Relaxed point defects in SrGeSe2 (P21/c)

Each is one defect in a periodic cell, named by the atoms that it adds and removes. Nearby atoms may have rearranged, and its site needn't be the most stable one. Unless it was free, the lattice is the bulk crystal's, which may come from another functional.

Ge in place of one Se atom (Ge17Se31Sr16, charge -2), loosely relaxed in r2SCAN:
64
Lattice="-0.5755 0 12.3418 11.9008 0 6.0155 -0.2878 12.1448 6.1709" pbc="T T T"
Sr 0.245 1.531 1.764
Se 6.624 1.446 4.556
Ge 2.913 1.529 4.743
Se 0.291 1.489 4.837
Sr 0.144 4.599 4.803
Se 3.11 4.036 5.362
Se 2.355 7.809 6.803
Sr 5.298 7.54 7.424
Sr 5.951 1.499 7.579
Ge 8.862 4.423 7.583
Se 6.308 4.585 7.579
Ge 2.664 11.324 7.653
Sr 0.086 1.453 7.888
Ge 2.809 4.439 7.86
Se 0.261 4.554 7.913
Se 9.01 1.941 8.087
Se 3.027 1.98 8.521
Se 2.25 10.385 10.062
Se 8.391 10.225 10.176
Ge 2.414 7.868 10.422
Se 4.954 7.59 10.509
Ge 8.749 1.665 10.628
Sr 5.815 4.544 10.645
Sr 5.259 10.696 10.563
Se 6.197 1.469 10.687
Se 11.021 7.552 10.652
Ge 8.493 7.749 10.683
Se 0.121 1.497 11.007
Sr -0.221 4.579 10.982
Ge 2.659 1.732 11.08
Se 8.894 4.137 11.171
Se 2.807 4.185 11.538
Se 2.08 8.074 12.968
Se 8.217 8.023 13.228
Sr 5.076 7.523 13.609
Se 4.823 10.633 13.643
Ge 8.654 4.441 13.711
Se 6.125 4.576 13.741
Sr 11.338 7.579 13.746
Ge 2.277 10.528 13.656
Sr 5.906 1.445 13.785
Ge 8.367 10.497 13.783
Se 10.898 10.672 13.767
Ge 2.496 4.015 14.101
Se -0.125 4.568 14.074
Se 8.901 1.99 14.328
Ge 2.854 1.628 14.629
Se 1.945 10.111 16.133
Se 8.044 10.222 16.326
Se 4.69 7.51 16.675
Ge 2.116 7.587 16.738
Sr 4.92 10.627 16.74
Sr 5.468 4.485 16.782
Se 10.769 7.578 16.819
Ge 8.562 1.695 16.875
Ge 8.222 7.754 16.853
Sr 11.089 10.669 16.853
Se 8.576 4.177 17.378
Se 7.907 8.045 19.398
Se 4.57 10.686 19.818
Sr 10.989 7.57 19.932
Se 10.64 10.654 19.944
Ge 8.101 10.508 19.98
Sr 10.905 10.63 23.072

Ge in place of one Se atom (Ge17Se31Sr16, charge -1, atomic moments summing to 0.5 μB), loosely relaxed in r2SCAN:
64
Lattice="-0.5755 0 12.3418 11.9008 0 6.0155 -0.2878 12.1448 6.1709" pbc="T T T"
Sr 0.194 1.523 1.717
Se 6.558 1.49 4.532
Ge 2.827 1.508 4.735
Se 0.256 1.467 4.79
Sr 0.135 4.571 4.764
Se 3.105 4.041 5.325
Se 2.344 8.194 6.893
Sr 5.3 7.538 7.462
Sr 5.966 1.528 7.582
Ge 8.888 4.438 7.608
Se 6.35 4.611 7.607
Ge 2.719 10.976 7.68
Ge 2.818 4.425 7.814
Sr 0.079 1.452 7.867
Se 0.274 4.571 7.871
Se 9.016 1.96 8.106
Se 3.03 1.986 8.477
Se 8.391 10.214 10.143
Se 2.286 10.332 10.112
Se 4.948 7.591 10.549
Ge 2.408 7.827 10.519
Ge 8.76 1.665 10.648
Se 11.035 7.535 10.628
Ge 8.506 7.735 10.649
Sr 5.306 10.7 10.576
Se 6.212 1.477 10.687
Sr 5.851 4.562 10.679
Sr -0.191 4.559 10.945
Se 0.128 1.476 10.984
Ge 2.679 1.711 11.02
Se 8.913 4.137 11.217
Se 2.823 4.148 11.554
Se 2.069 8.073 13.047
Se 8.199 8.024 13.191
Sr 5.069 7.532 13.647
Se 4.827 10.657 13.648
Sr 11.282 7.565 13.724
Ge 2.276 10.535 13.656
Se 10.909 10.663 13.745
Sr 5.907 1.443 13.77
Ge 8.651 4.455 13.759
Se 6.121 4.567 13.78
Ge 8.371 10.493 13.766
Se -0.028 4.564 14.041
Ge 2.508 4.045 14.089
Se 8.895 1.994 14.348
Ge 2.783 1.602 14.581
Se 1.949 10.186 16.161
Se 8.044 10.207 16.303
Se 4.657 7.54 16.721
Sr 4.942 10.648 16.746
Sr 5.504 4.537 16.83
Se 10.748 7.543 16.8
Ge 2.093 7.714 16.804
Ge 8.205 7.733 16.824
Sr 11.082 10.624 16.839
Ge 8.51 1.703 16.885
Se 8.597 4.18 17.41
Se 7.891 8.029 19.366
Se 4.631 10.646 19.83
Sr 10.953 7.548 19.906
Ge 8.101 10.492 19.947
Se 10.632 10.642 19.915
Sr 10.872 10.615 23.025

Ge in place of one Sr atom (Ge17Se32Sr15, charge +2), relaxed in r2SCAN:
64
Lattice="-0.5755 0 12.3418 11.9008 0 6.0155 -0.2878 12.1448 6.1709" pbc="T T T"
Sr 0.305 1.483 1.65
Se 6.413 1.447 4.393
Se 0.444 1.501 4.755
Ge 2.96 1.66 4.817
Sr 0.16 4.597 4.755
Se 3.155 4.135 5.322
Se 2.409 8.153 6.979
Ge 8.944 4.383 7.43
Sr 5.383 7.593 7.531
Sr 6.027 1.507 7.609
Se 6.436 4.634 7.59
Ge 2.525 10.607 7.613
Sr -0.001 1.544 7.836
Ge 2.801 4.458 7.839
Se 0.247 4.623 7.852
Se 9.096 1.95 8.046
Se 2.998 1.994 8.364
Se 2.224 10.206 10.105
Se 8.439 10.28 10.266
Ge 8.685 1.581 10.6
Se 4.933 7.528 10.594
Se 11.052 7.542 10.62
Ge 2.391 7.722 10.625
Sr 5.24 10.601 10.649
Se 6.215 1.481 10.686
Sr 5.887 4.521 10.677
Ge 8.538 7.706 10.659
Se 0.107 1.508 10.911
Ge 2.672 1.666 10.888
Sr -0.154 4.609 10.924
Se 8.939 4.088 11.247
Se 2.867 4.138 11.455
Se 2.052 8.011 13.154
Se 8.212 7.971 13.188
Ge 8.428 3.758 13.633
Ge 8.394 10.487 13.632
Sr 5.081 7.531 13.687
Sr 11.282 7.619 13.738
Ge 2.288 10.486 13.707
Se 4.811 10.641 13.696
Se 10.918 10.677 13.726
Se 6.127 4.459 13.806
Ge 2.61 4.464 13.957
Se 0.085 4.58 14.027
Se 8.596 1.283 14.127
Ge 5.301 1.396 14.127
Se 2.787 1.972 14.595
Se 2.031 10.214 16.233
Se 8.067 10.321 16.164
Ge 8.386 1.506 16.824
Se 4.695 7.573 16.774
Se 10.704 7.602 16.816
Ge 2.163 7.761 16.795
Ge 8.211 7.92 16.829
Sr 5.017 10.695 16.829
Sr 11.093 10.686 16.809
Sr 5.59 4.583 16.859
Se 8.628 4.019 17.212
Se 7.76 8.563 19.291
Sr 10.867 7.495 19.893
Se 4.511 10.886 19.936
Se 10.779 10.648 19.957
Ge 8.395 10.711 20.276
Sr 10.999 10.616 23.085

Ge in place of one Sr atom (Ge17Se32Sr15, charge +1, atomic moments summing to 0.6 μB), loosely relaxed in r2SCAN:
64
Lattice="-0.5755 0 12.3418 11.9008 0 6.0155 -0.2878 12.1448 6.1709" pbc="T T T"
Sr 0.294 1.466 1.62
Se 6.433 1.487 4.408
Se 0.448 1.489 4.713
Sr 0.13 4.583 4.723
Ge 2.97 1.664 4.763
Se 3.143 4.142 5.273
Se 2.439 8.12 7.013
Ge 8.925 4.383 7.547
Sr 6.051 1.51 7.643
Se 6.398 4.612 7.639
Sr 5.444 7.614 7.554
Ge 2.565 10.584 7.609
Sr -0.039 1.491 7.796
Ge 2.789 4.431 7.802
Se 0.234 4.591 7.819
Se 9.099 1.934 8.131
Se 2.98 1.962 8.318
Se 2.253 10.212 10.113
Se 8.384 10.212 10.157
Se 4.959 7.541 10.618
Se 11.075 7.542 10.61
Ge 2.419 7.734 10.646
Ge 8.542 7.713 10.645
Sr 5.28 10.621 10.644
Se 6.204 1.5 10.736
Ge 8.686 1.611 10.681
Sr 5.878 4.538 10.716
Ge 2.66 1.649 10.847
Se 0.098 1.494 10.882
Sr -0.175 4.592 10.898
Se 8.919 4.115 11.258
Se 2.845 4.125 11.411
Se 8.231 7.933 13.194
Se 2.097 8.021 13.175
Ge 8.47 4.097 13.705
Sr 5.118 7.565 13.716
Sr 11.292 7.605 13.718
Ge 8.38 10.43 13.697
Ge 2.288 10.502 13.725
Se 4.826 10.666 13.71
Se 10.913 10.663 13.698
Ge 2.6 4.436 13.922
Se 6.047 4.496 13.852
Se 0.069 4.567 14
Ge 5.398 1.484 14.143
Se 8.646 1.718 14.219
Se 2.803 1.957 14.537
Se 8.063 10.219 16.239
Se 1.99 10.226 16.256
Ge 8.429 1.58 16.792
Se 4.696 7.596 16.795
Se 10.743 7.56 16.789
Ge 2.161 7.772 16.825
Ge 8.214 7.77 16.823
Sr 5.003 10.712 16.836
Sr 11.089 10.651 16.798
Sr 5.611 4.624 16.91
Se 8.633 4.062 17.334
Se 7.896 8.147 19.341
Sr 10.934 7.543 19.879
Se 10.667 10.649 19.887
Se 4.553 10.861 19.93
Ge 8.158 10.578 20.007
Sr 10.859 10.627 22.983
